Relaxed point defects in FeGa3 (P42/mnm)

Each is one defect in a periodic cell, named by the atoms that it adds and removes. Nearby atoms may have rearranged, and its site needn't be the most stable one. Unless it was free, the lattice is the bulk crystal's, which may come from another functional.

One interstitial Be atom (BeFe16Ga48, net moment 1.7 μB), relaxed in r2SCAN with the lattice free:
65
Lattice="-6.2053 -6.204 -6.5134 -6.2036 -6.205 6.513 -6.204 6.2044 6.5121" pbc="T T T"
Ga -7.136 -5.224 -4.991
Ga -9.27 -6.208 -3.291
Fe -8.312 -4.077 -3.271
Ga -6.174 -3.12 -3.249
Ga -10.266 -10.197 -1.734
Ga -10.261 -4.072 -1.742
Ga -8.303 -2.188 -1.738
Ga -4.061 -3.883 -1.601
Ga -7.173 -5.233 -1.539
Ga -12.359 -9.298 -0.008
Fe -7.196 -7.18 -0.009
Ga -9.295 -6.177 0.004
Fe -11.424 -5.215 -0.012
Fe -5.233 -5.216 -0.018
Ga -12.364 -3.072 -0.028
Ga -6.281 -3.099 0.033
Fe -7.219 -0.943 0.01
Fe -0.95 -0.939 -0.018
Ga -11.438 -7.143 1.542
Ga -13.338 -5.204 1.519
Ga -11.465 -0.956 1.499
Ga -5.219 -0.954 1.508
Ga -7.1 0.993 1.521
Ga -7.15 -5.255 1.572
Ga -2.157 -2.14 1.65
Be -9.287 0.059 1.642
Ga -10.286 -10.183 1.724
Ga -8.345 -8.324 1.72
Ga -10.256 -4.05 1.712
Ga -4.04 -4.009 1.659
Ga -8.321 -2.144 1.733
Fe -14.508 -4.059 3.243
Ga -6.174 -3.119 3.217
Ga -12.41 -3.026 3.196
Fe -4.063 -2.111 3.241
Fe -10.271 -2.043 3.226
Fe -8.338 2.087 3.215
Ga -6.207 3.08 3.237
Fe -10.276 -8.298 3.252
Ga -9.286 -6.189 3.285
Fe -8.341 -4.041 3.259
Ga -9.409 0.07 3.894
Ga -10.286 -4.01 4.772
Ga -8.28 -2.182 4.805
Ga -14.534 -2.128 4.782
Ga -8.319 4.051 4.793
Ga -13.276 -5.167 4.93
Ga -7.119 -5.217 4.946
Ga -11.463 -7.167 4.98
Ga -11.541 -0.998 4.969
Ga -5.221 -0.946 4.958
Ga -7.12 0.992 4.971
Ga -15.52 -6.235 5.897
Ga -9.279 -6.157 6.466
Fe -17.552 -5.207 6.531
Fe -11.421 -5.215 6.492
Ga -12.388 -3.076 6.545
Fe -7.156 -0.97 6.508
Ga -9.312 -0.038 6.651
Ga -11.49 -0.929 8.09
Ga -10.248 -4.059 8.212
Ga -8.298 -2.163 8.219
Ga -9.305 0.027 9.626
Fe -10.263 -2.134 9.75
Ga -11.56 -0.957 11.368
